Relaxed structures: R-3m SrCN2(11-20) on I-42d CuInSe2(101)

1 cell of SrCN2(11-20) on 1 of CuInSe2(101), with [1-10-1] along [010]; the film is strained by +4.9% and +3.8% in the plane and −4.0% along its normal. The learned potential PET-MAD placed the film on the substrate, for up to three pairs of terminations. DFT then relaxed up to 6 Å on each side of the interface, with the rest of the substrate held and the rest of the film rigid, and the same atoms of each slab alone.

The interface (10 C, 10 Cu, 10 In, 20 N, 20 Se and 10 Sr atoms), relaxed in r2SCAN+rVV10:
80
Lattice="5.7861 0 0 2.893 6.4874 0 0 0 57.6" pbc="T T F"
Se 1.609 2.059 7.091
Cu 5.787 0.679 7.865
Cu 6.081 3.376 8.46
Se 7.09 5.729 8.639
In 2.775 1.387 9.283
Se 4.431 3.284 10.097
In 2.871 5.309 10.687
Se 1.455 0.802 11.489
Cu 5.786 2.654 11.981
Se 7.058 4.598 12.628
Cu 2.893 0.055 13.276
Se 4.34 1.922 13.767
In 2.893 3.944 14.57
Se 4.514 5.888 15.218
In 5.786 1.345 15.865
Se 7.233 3.368 16.669
Cu 5.786 5.234 17.16
Se 4.165 0.691 17.807
Cu 2.893 2.635 18.454
Se 4.34 4.502 18.945
In 5.786 0.037 19.749
Se 1.621 1.981 20.397
In 5.786 3.926 21.044
Se 7.233 5.948 21.848
Cu 2.893 1.327 22.339
Se 4.165 3.271 22.986
Cu 2.893 5.216 23.633
Se 1.446 0.595 24.124
In 5.786 2.617 24.928
Se 7.407 4.561 25.576
In 2.893 0.018 26.223
Se 4.359 2.024 27.039
Cu 2.883 3.861 27.509
Se 4.117 5.848 28.115
Cu 5.771 1.299 28.873
Se 1.482 3.14 29.33
In 5.776 5.193 29.983
Se 4.472 0.607 30.795
In 2.975 2.643 31.441
Se 4.598 4.553 32.159
N 1.937 2.736 33.344
C 6.67 2.099 33.632
Sr 7.798 5.552 33.587
N 5.675 1.518 33.973
Sr 3.613 2.322 35.401
N 6.023 6.086 35.409
N 3.801 5.011 35.492
C 4.908 5.553 35.455
N 1.724 2.817 37.249
C 6.395 2.287 37.318
Sr 7.807 5.543 37.345
N 5.279 1.763 37.386
Sr 3.451 2.282 39.227
N 3.778 4.994 39.227
C 4.897 5.525 39.225
N 6.016 6.057 39.226
N 5.225 1.75 41.124
C 6.344 2.281 41.122
N 1.677 2.813 41.124
Sr 7.79 5.526 41.124
Sr 3.451 2.282 43.021
N 3.778 4.994 43.022
C 4.897 5.525 43.02
N 6.016 6.057 43.021
N 5.225 1.75 44.919
C 6.344 2.281 44.917
N 1.677 2.813 44.918
Sr 7.79 5.526 44.918
Sr 3.452 2.281 46.786
N 3.784 4.992 46.82
C 4.898 5.525 46.828
N 6.013 6.058 46.824
N 5.248 1.73 48.741
C 6.348 2.284 48.739
N 1.662 2.839 48.749
Sr 7.794 5.528 48.838
N 3.944 4.756 50.447
Sr 3.459 2.288 50.455
C 4.902 5.53 50.465
N 5.86 6.305 50.453

The strained slab of R-3m SrCN2(11-20) alone (10 C, 20 N and 10 Sr atoms), relaxed in r2SCAN+rVV10:
40
Lattice="5.7861 0 0 2.893 6.4874 0 0 0 30.24" pbc="T T F"
N 5.405 1.488 6.772
C 6.357 2.272 6.765
N 1.524 3.056 6.769
Sr 7.805 5.516 6.75
Sr 3.462 2.27 8.377
N 3.806 4.963 8.459
C 4.909 5.514 8.461
N 6.012 6.064 8.455
N 5.237 1.733 10.385
C 6.352 2.268 10.382
N 1.682 2.802 10.382
Sr 7.799 5.511 10.406
Sr 3.457 2.267 12.274
N 3.785 4.979 12.274
C 4.904 5.51 12.272
N 6.023 6.042 12.273
N 5.232 1.735 14.171
C 6.351 2.266 14.17
N 1.683 2.798 14.171
Sr 7.797 5.511 14.171
Sr 3.457 2.267 16.068
N 3.785 4.979 16.069
C 4.904 5.51 16.067
N 6.023 6.042 16.068
N 5.232 1.735 17.966
C 6.351 2.266 17.964
N 1.683 2.798 17.965
Sr 7.797 5.511 17.965
Sr 3.459 2.266 19.833
N 3.791 4.977 19.867
C 4.905 5.509 19.875
N 6.02 6.043 19.871
N 5.255 1.714 21.788
C 6.355 2.269 21.787
N 1.669 2.824 21.796
Sr 7.801 5.512 21.885
Sr 3.466 2.273 23.502
N 3.951 4.74 23.494
C 4.909 5.515 23.512
N 5.867 6.29 23.5

The interface (10 C, 10 Cu, 10 In, 20 N, 20 Se and 10 Sr atoms), relaxed in r2SCAN+rVV10:
80
Lattice="5.7861 0 0 2.893 6.4874 0 0 0 57.6" pbc="T T F"
Se 7.171 5.8 7.151
Se 4.601 3.359 8.319
In 3.33 1.174 8.527
In 2.916 5.156 9.093
Se 1.32 0.78 10.054
Cu 5.642 2.715 10.376
Se 7.078 4.567 11.089
Cu 2.911 0.029 11.718
Se 4.328 1.921 12.245
In 2.893 3.944 13.04
Se 4.514 5.888 13.687
In 5.786 1.345 14.334
Se 7.233 3.368 15.138
Cu 5.786 5.234 15.629
Se 4.165 0.691 16.277
Cu 2.893 2.635 16.924
Se 4.34 4.502 17.415
In 5.786 0.037 18.219
Se 1.621 1.981 18.866
In 5.786 3.926 19.513
Se 7.233 5.948 20.317
Cu 2.893 1.327 20.808
Se 4.165 3.271 21.455
Cu 2.893 5.216 22.103
Se 1.446 0.595 22.594
In 5.786 2.617 23.397
Se 7.407 4.561 24.045
In 2.893 0.018 24.692
Se 4.34 2.041 25.496
Cu 2.893 3.907 25.987
Se 4.165 5.852 26.634
Cu 5.773 1.303 27.299
Se 1.456 3.163 27.755
In 5.779 5.162 28.558
Se 4.453 0.658 29.218
In 2.793 2.6 29.922
Cu 0.376 0.134 30.724
Se 4.42 4.566 30.698
Se 1.371 1.864 31.939
Cu 6.305 4.171 32.056
N 7.353 5.158 33.381
Sr 4.124 1.297 33.513
C 2.609 4.501 33.643
N 3.602 3.857 33.897
N 5.946 1.764 35.349
N 2.395 0.712 35.386
C 1.278 1.238 35.372
Sr 5.614 4.507 35.366
N 7.431 5.03 37.25
Sr 4.195 1.261 37.286
N 3.875 3.97 37.33
C 2.761 4.5 37.289
N 2.443 0.716 39.179
C 1.325 1.248 39.178
N 5.992 1.779 39.18
Sr 5.664 4.491 39.179
Sr 4.218 1.247 41.077
N 3.89 3.96 41.076
C 2.771 4.492 41.075
N 7.438 5.023 41.077
N 2.443 0.716 42.974
C 1.325 1.248 42.972
N 5.992 1.779 42.974
Sr 5.664 4.491 42.974
Sr 4.218 1.247 44.871
N 3.89 3.96 44.871
C 2.771 4.492 44.87
N 7.438 5.023 44.871
Sr 5.665 4.491 46.739
N 2.44 0.715 46.777
C 1.326 1.248 46.781
N 5.997 1.78 46.772
N 3.875 3.934 48.702
C 2.776 4.489 48.692
N 7.462 5.043 48.693
Sr 4.222 1.245 48.79
N 2.288 0.468 50.406
C 1.33 1.243 50.418
N 6.158 2.017 50.4
Sr 5.673 4.484 50.408
